Relaxed structures: Im-3m Na(110) on P21/c Pd7Se2(10-1)

9 cells of Na(110) on 2 of Pd7Se2(10-1), with [1-12] along [101]; the film is strained by +4.0% and −1.3% in the plane and −1.2% along its normal. The learned potential PET-MAD placed the film on the substrate, for up to three pairs of terminations. DFT then relaxed up to 6 Å on each side of the interface, with the rest of the substrate held and the rest of the film rigid, and the same atoms of each slab alone.

The interface (Na36Pd70Se20), relaxed in r2SCAN+rVV10:
126
Lattice="0 10.6619 0 -10.7283 0 0 0 0 34.56" pbc="T T F"
Se -6.822 5.776 6.546
Se -1.458 5.776 6.546
Pd -6.176 0.146 7.125
Pd -0.812 0.146 7.125
Pd -5.804 3.083 7.111
Pd -0.44 3.083 7.111
Pd -8.687 7.183 7.3
Pd -3.323 7.183 7.3
Pd -8.442 4.171 7.405
Pd -3.078 4.171 7.405
Se -9.392 9.567 7.352
Se -4.028 9.567 7.352
Pd -5.998 8.039 7.504
Pd -0.633 8.039 7.504
Pd -8.728 1.359 7.688
Pd -3.363 1.359 7.688
Pd -10.639 5.479 8.398
Pd -5.274 5.479 8.398
Se -6.604 1.714 8.923
Se -1.24 1.714 8.923
Pd -7.774 9.523 9.234
Pd -2.41 9.523 9.234
Pd -9.876 2.971 9.6
Pd -4.512 2.971 9.6
Pd -7.422 6.739 9.62
Pd -2.058 6.739 9.62
Pd -10.397 10.627 9.728
Pd -5.033 10.627 9.728
Pd -7.192 3.954 9.851
Pd -1.828 3.954 9.851
Pd -10.085 7.828 10.074
Pd -4.721 7.828 10.074
Se -9.258 5.247 10.399
Se -3.894 5.247 10.399
Pd -8.07 1.372 10.861
Pd -2.705 1.372 10.861
Se -6.776 8.417 11.327
Se -1.412 8.417 11.327
Pd -5.895 5.654 11.778
Pd -0.531 5.654 11.778
Pd -5.797 2.803 11.971
Pd -0.433 2.803 11.971
Pd -8.889 9.56 11.973
Pd -3.524 9.56 11.973
Pd -8.479 6.715 12.271
Pd -3.115 6.715 12.271
Pd -6.206 10.62 12.269
Pd -0.842 10.62 12.269
Pd -8.577 3.864 12.464
Pd -3.213 3.864 12.464
Se -9.463 1.169 12.863
Se -4.103 1.168 12.858
Pd -10.727 8.074 13.294
Pd -5.373 8.072 13.293
Se -6.617 4.194 13.919
Se -1.237 4.194 13.909
Pd -7.468 1.544 14.334
Pd -2.098 1.547 14.313
Pd -9.854 5.47 14.437
Pd -4.495 5.468 14.435
Pd -7.62 9.403 14.417
Pd -2.253 9.4 14.399
Pd -7.154 6.516 14.611
Pd -1.777 6.516 14.596
Pd -10.214 2.671 14.745
Pd -4.848 2.68 14.724
Pd -10.236 10.531 14.926
Pd -4.896 10.534 14.912
Se -9.259 7.761 15.198
Se -3.892 7.752 15.175
Pd -8.007 3.965 15.909
Pd -2.623 3.974 15.897
Se -1.419 0.126 16.532
Pd -5.935 8.247 16.529
Pd -0.589 8.263 16.528
Se -6.781 0.112 16.568
Pd -3.509 1.487 16.907
Pd -5.803 5.518 16.873
Pd -0.423 5.533 16.871
Pd -8.861 1.484 16.966
Pd -3.301 9.286 17.032
Pd -8.412 6.416 17.101
Pd -3.009 6.442 17.081
Pd -8.659 9.266 17.086
Pd -6.118 2.386 17.183
Pd -0.754 2.386 17.213
Se -9.625 3.911 17.837
Se -4.238 3.913 17.803
Pd -10.634 10.418 18.515
Pd -5.229 10.367 18.522
Na -7.208 4.436 19.11
Na -1.815 4.495 19.117
Na -4.677 7.005 19.125
Na -10.115 7.276 19.099
Na -7.208 8.117 19.188
Na -1.996 8.319 19.222
Na -2.435 0.739 19.336
Na -7.846 0.482 19.416
Na -5.006 2.233 19.961
Na -10.265 2.281 20.12
Na -4.553 9.718 21.618
Na -0.33 9.973 21.746
Na -9.27 5.449 22.158
Na -5.616 5.69 22.31
Na -1.984 6.346 22.265
Na -7.928 9.019 22.378
Na -7.231 2.139 22.506
Na -2.577 2.665 22.455
Na -9.08 0.555 25.105
Na -5.504 0.555 25.105
Na -1.927 0.555 25.105
Na -7.888 4.109 25.105
Na -4.311 4.109 25.105
Na -0.735 4.109 25.105
Na -10.272 7.663 25.105
Na -6.696 7.663 25.105
Na -3.119 7.663 25.105
Na -10.271 2.336 28.024
Na -6.695 2.336 28.024
Na -3.119 2.336 28.024
Na -9.079 5.89 28.024
Na -5.503 5.89 28.024
Na -1.927 5.89 28.024
Na -7.887 9.444 28.024
Na -4.311 9.444 28.024
Na -0.735 9.444 28.024

The strained slab of Im-3m Na(110) alone (Na36), relaxed in r2SCAN+rVV10:
36
Lattice="0 10.6619 0 -10.7283 0 0 0 0 22.4" pbc="T T F"
Na -5.508 0.538 6.848
Na -1.935 0.541 6.849
Na -7.893 4.1 6.846
Na -4.31 4.103 6.844
Na -10.272 7.651 6.848
Na -9.092 0.541 6.852
Na -0.745 4.1 6.858
Na -6.698 7.648 6.851
Na -3.121 7.654 6.858
Na -10.248 2.338 9.721
Na -6.673 2.333 9.711
Na -3.097 2.327 9.715
Na -9.073 5.891 9.711
Na -5.494 5.881 9.713
Na -1.922 5.885 9.721
Na -7.868 9.441 9.714
Na -4.3 9.436 9.718
Na -0.719 9.433 9.712
Na -9.064 0.553 12.637
Na -5.488 0.553 12.637
Na -1.912 0.553 12.637
Na -7.872 4.107 12.637
Na -4.296 4.107 12.637
Na -0.72 4.107 12.637
Na -10.256 7.661 12.637
Na -6.68 7.661 12.637
Na -3.104 7.661 12.637
Na -10.256 2.334 15.556
Na -6.68 2.334 15.556
Na -3.104 2.334 15.556
Na -9.064 5.888 15.556
Na -5.488 5.888 15.556
Na -1.912 5.888 15.556
Na -7.872 9.442 15.556
Na -4.296 9.442 15.556
Na -0.72 9.442 15.556

The interface (Na36Pd70Se20), relaxed in r2SCAN+rVV10:
126
Lattice="0 10.6619 0 -10.7283 0 0 0 0 35.84" pbc="T T F"
Pd -8.044 9.741 7.05
Pd -2.68 9.741 7.05
Se -6.8 5.551 7.19
Se -1.436 5.551 7.19
Pd -5.691 0.225 7.83
Pd -0.327 0.225 7.83
Pd -5.83 3.059 7.809
Pd -0.465 3.059 7.809
Pd -8.774 6.923 7.889
Pd -3.41 6.923 7.889
Pd -6.194 7.893 8.025
Pd -0.83 7.893 8.025
Pd -8.524 4.13 8.107
Pd -3.16 4.13 8.107
Pd -8.63 1.439 8.392
Pd -3.266 1.439 8.392
Se -9.595 9.102 8.668
Se -4.231 9.102 8.668
Pd -10.71 5.46 9.167
Pd -5.345 5.46 9.167
Se -6.592 1.667 9.65
Se -1.228 1.667 9.65
Pd -7.504 9.672 10.031
Pd -2.14 9.672 10.031
Pd -9.894 2.951 10.324
Pd -4.529 2.951 10.324
Pd -7.52 6.809 10.313
Pd -2.156 6.809 10.313
Pd -10.252 0.069 10.55
Pd -4.888 0.069 10.55
Pd -7.209 3.951 10.561
Pd -1.845 3.951 10.561
Pd -10.149 7.844 10.809
Pd -4.785 7.844 10.809
Se -9.266 5.215 11.13
Se -3.902 5.215 11.13
Pd -8.036 1.434 11.646
Pd -2.671 1.434 11.646
Se -6.823 8.343 12.146
Se -1.459 8.343 12.146
Pd -5.895 5.654 12.521
Pd -0.531 5.654 12.521
Pd -5.797 2.803 12.714
Pd -0.433 2.803 12.714
Pd -8.889 9.56 12.716
Pd -3.524 9.56 12.716
Pd -8.479 6.715 13.014
Pd -3.115 6.715 13.014
Pd -6.206 10.62 13.012
Pd -0.842 10.62 13.012
Pd -8.546 3.877 13.173
Pd -3.172 3.877 13.174
Se -9.473 1.138 13.598
Se -4.118 1.149 13.59
Pd -10.715 8.106 14.101
Pd -5.365 8.106 14.104
Se -6.678 4.146 14.735
Se -1.264 4.178 14.704
Pd -7.442 1.62 15.022
Pd -2.062 1.654 14.966
Pd -9.856 5.507 15.138
Pd -4.505 5.502 15.103
Pd -7.691 9.449 15.221
Pd -2.305 9.457 15.179
Pd -7.176 6.474 15.335
Pd -10.098 2.742 15.392
Pd -4.765 2.757 15.393
Pd -1.766 6.508 15.367
Pd -4.956 10.58 15.643
Pd -10.279 10.557 15.674
Se -3.859 7.702 16.015
Se -9.294 7.737 16.083
Pd -2.667 4.112 16.735
Pd -8.057 4.063 16.784
Se -1.525 0.035 17.229
Pd -5.957 8.196 17.172
Se -6.803 10.654 17.343
Pd -0.632 8.276 17.363
Pd -3.454 1.519 17.483
Pd -8.829 1.477 17.582
Pd -5.64 5.459 17.588
Pd -0.248 5.507 17.649
Pd -0.767 2.348 17.691
Pd -6.119 2.32 17.762
Pd -8.162 6.567 17.929
Pd -3.509 9.373 17.87
Pd -2.834 6.586 17.954
Pd -8.796 9.338 17.965
Se -4.274 3.681 18.642
Se -9.694 3.657 18.708
Na -10.71 0.257 19.628
Na -7.178 4.339 19.747
Na -1.706 4.262 19.777
Na -10.03 7.168 19.869
Na -6.748 8.43 19.853
Na -4.106 0.896 20.066
Na -7.535 1.007 20.076
Na -4.598 6.19 20.113
Na -2.259 8.358 20.164
Na -9.848 3.011 22.272
Na -7.55 6.362 22.934
Na -8.875 9.853 22.868
Na -6.263 2.781 23.047
Na -2.74 2.917 23.037
Na -5.234 9.834 22.986
Na -0.516 6.438 23.089
Na -1.663 10.098 23.086
Na -3.969 6.426 23.282
Na -7.574 1.077 25.848
Na -3.998 1.077 25.848
Na -0.422 1.077 25.848
Na -8.766 4.631 25.848
Na -5.19 4.631 25.848
Na -1.614 4.631 25.848
Na -9.958 8.185 25.848
Na -6.382 8.185 25.848
Na -2.806 8.185 25.848
Na -9.959 2.858 28.767
Na -6.382 2.858 28.767
Na -2.806 2.858 28.767
Na -7.574 6.412 28.767
Na -3.998 6.412 28.767
Na -0.422 6.412 28.767
Na -8.767 9.966 28.767
Na -5.19 9.966 28.767
Na -1.614 9.966 28.767
